Relaxed crystal structures

Li5(CN2)N (P-6m2), relaxed in r2SCAN:
{"group": "P-6m2", "cell": {"a": 3.479, "c": 8.318}, "sites": [["N", "1a", 0, 0, 0], ["Li", "1c", "1/3", "2/3", 0], ["Li", "2i", "2/3", "1/3", 0.1233], ["Li", "2g", 0, 0, 0.2846], ["N", "2i", "2/3", "1/3", 0.3526], ["C", "1f", "2/3", "1/3", 0.5]]}

Na9W2N7 (R3), relaxed in r2SCAN:
{"group": "R3", "cell": {"a": 6.432, "c": 25.678}, "sites": [["N", "3a", 0, 0, 0], ["W", "3a", 0, 0, 0.073], ["W", "3a", 0, 0, 0.9255], ["N", "9b", 0.2629, -0.023, 0.0987], ["N", "9b", 0.7214, -0.0201, 0.8986], ["Na", "9b", 0.6396, 0.0489, 0.1348], ["Na", "9b", 0.4074, 0.0164, 0.8695], ["Na", "3a", 0, 0, 0.2744], ["Na", "3a", 0, 0, 0.6969], ["Na", "3a", 0, 0, 0.3983]]}

Na7Re2N7 (P-1), relaxed in r2SCAN:
{"group": "P-1", "cell": {"a": 6.258, "b": 7.716, "c": 8.419, "alpha": 116.99, "beta": 107.52, "gamma": 51.65}, "sites": [["N", "1a", 0, 0, 0], ["Re", "2i", 0.1345, 0.0591, 0.2369], ["N", "2i", 0.2694, 0.2234, 0.2817], ["N", "2i", 0.3913, 0.784, 0.2755], ["N", "2i", 0.8725, 0.2413, 0.3994], ["Na", "2i", 0.3849, 0.4794, 0.3208], ["Na", "2i", 0.7237, 1.0241, 0.3978], ["Na", "2i", 0.1824, 0.4109, 0.606], ["Na", "1e", 0.5, 0.5, 0]]}

Na7Re2N7 (P-1), no spin, relaxed in r2SCAN:
{"group": "P-1", "cell": {"a": 6.255, "b": 7.714, "c": 8.418, "alpha": 116.96, "beta": 107.49, "gamma": 51.69}, "sites": [["N", "1a", 0, 0, 0], ["Re", "2i", 0.1345, 0.0592, 0.2368], ["N", "2i", 0.2689, 0.224, 0.2815], ["N", "2i", 0.3918, 0.7844, 0.2756], ["N", "2i", 0.8726, 0.241, 0.3993], ["Na", "2i", 0.3847, 0.4801, 0.321], ["Na", "2i", 0.7232, 1.024, 0.3976], ["Na", "2i", 0.1822, 0.411, 0.606], ["Na", "1e", 0.5, 0.5, 0]]}

Na7Re2N7 (R3), no spin, relaxed in r2SCAN:
{"group": "R3", "cell": {"a": 6.672, "c": 23.743}, "sites": [["N", "3a", 0, 0, 0], ["Re", "3a", 0, 0, 0.077], ["Re", "3a", 0, 0, 0.9213], ["N", "9b", 0.2326, -0.0437, 0.1025], ["N", "9b", 0.7533, 0.0083, 0.8944], ["Na", "9b", 0.6202, 0.0503, 0.1276], ["Na", "9b", 0.4064, -0.0149, 0.8788], ["Na", "3a", 0, 0, 0.3809]]}

Na7Re2N7 (P1), relaxed in r2SCAN:
{"group": "P1", "cell": {"a": 6.293, "b": 6.275, "c": 8.595, "alpha": 68.44, "beta": 102.61, "gamma": 122.38}, "sites": [["N", "1a", 0.01, 0.02, 0], ["Re", "1a", 0.1874, 1.06, 0.2059], ["Re", "1a", 0.8634, -0.0483, 0.7946], ["N", "1a", 0.4899, 1.0867, 0.2201], ["N", "1a", 0.5713, -0.0517, 0.7658], ["N", "1a", 0.2327, 0.3531, 0.2256], ["N", "1a", 0.8042, 0.6403, 0.7901], ["N", "1a", 0.9884, 0.7791, 0.3715], ["N", "1a", 0.0718, 0.2233, 0.631], ["Na", "1a", 0.8375, 1.073, 0.3895], ["Na", "1a", 0.2083, -0.0702, 0.6209], ["Na", "1a", 0.267, 0.5991, 0.3853], ["Na", "1a", 0.7699, 0.4149, 0.6001], ["Na", "1a", 0.6784, 0.571, 0.175], ["Na", "1a", 0.3493, 0.4645, 0.8249], ["Na", "1a", 0.7187, 0.2005, -0.0138]]}

Li5(CN2)N (P3m1), no spin, relaxed in r2SCAN:
{"group": "P3m1", "cell": {"a": 3.491, "c": 16.396}, "sites": [["N", "1a", 0, 0, 0], ["Li", "1b", "1/3", "2/3", 0.0002], ["Li", "1c", "2/3", "1/3", 0.0694], ["Li", "1a", 0, 0, 0.1255], ["N", "1c", "2/3", "1/3", 0.1939], ["Li", "1b", "1/3", "2/3", 0.1947], ["Li", "1a", 0, 0, 0.2541], ["Li", "1c", "2/3", "1/3", 0.3364], ["N", "1a", 0, 0, 0.3704], ["C", "1a", 0, 0, 0.4453], ["N", "1a", 0, 0, 0.5204], ["Li", "1c", "2/3", "1/3", 0.5485], ["Li", "1b", "1/3", "2/3", 0.6492], ["N", "1c", "2/3", "1/3", 0.6747], ["C", "1c", "2/3", "1/3", 0.7496], ["N", "1c", "2/3", "1/3", 0.8244], ["Li", "1a", 0, 0, 0.8595], ["Li", "1c", "2/3", "1/3", 0.9411]]}

Li5(CN2)N (P3m1), no spin, relaxed in r2SCAN:
{"group": "P3m1", "cell": {"a": 3.51, "c": 16.008}, "sites": [["N", "1a", 0, 0, 0], ["Li", "1b", "1/3", "2/3", 0.0014], ["Li", "1c", "2/3", "1/3", 0.0728], ["Li", "1a", 0, 0, 0.1294], ["N", "1c", "2/3", "1/3", 0.1984], ["Li", "1b", "1/3", "2/3", 0.2042], ["Li", "1a", 0, 0, 0.2625], ["Li", "1c", "2/3", "1/3", 0.3281], ["N", "1b", "1/3", "2/3", 0.3591], ["C", "1b", "1/3", "2/3", 0.4365], ["N", "1b", "1/3", "2/3", 0.513], ["Li", "1c", "2/3", "1/3", 0.5441], ["Li", "1b", "1/3", "2/3", 0.6416], ["N", "1c", "2/3", "1/3", 0.6681], ["C", "1c", "2/3", "1/3", 0.745], ["N", "1c", "2/3", "1/3", 0.8214], ["Li", "1a", 0, 0, 0.8591], ["Li", "1c", "2/3", "1/3", 0.9413]]}

Li5(CN2)N (P3m1), relaxed in r2SCAN:
{"group": "P3m1", "cell": {"a": 3.491, "c": 16.398}, "sites": [["N", "1a", 0, 0, 0], ["Li", "1b", "1/3", "2/3", 0.0002], ["Li", "1c", "2/3", "1/3", 0.0694], ["Li", "1a", 0, 0, 0.1256], ["N", "1c", "2/3", "1/3", 0.1939], ["Li", "1b", "1/3", "2/3", 0.1948], ["Li", "1a", 0, 0, 0.2542], ["Li", "1c", "2/3", "1/3", 0.3365], ["N", "1a", 0, 0, 0.3704], ["C", "1a", 0, 0, 0.4454], ["N", "1a", 0, 0, 0.5204], ["Li", "1c", "2/3", "1/3", 0.5485], ["Li", "1b", "1/3", "2/3", 0.6492], ["N", "1c", "2/3", "1/3", 0.6747], ["C", "1c", "2/3", "1/3", 0.7496], ["N", "1c", "2/3", "1/3", 0.8244], ["Li", "1a", 0, 0, 0.8595], ["Li", "1c", "2/3", "1/3", 0.9411]]}

Mg4(CN2)N2 (R-3m), relaxed in r2SCAN:
{"group": "R-3m", "cell": {"a": 3.364, "c": 31.201}, "sites": [["Mg", "6c", 0, 0, 0.3622], ["Mg", "6c", 0, 0, 0.0923], ["N", "6c", 0, 0, 0.2859], ["N", "6c", 0, 0, 0.4607], ["C", "3b", 0, 0, 0.5]]}
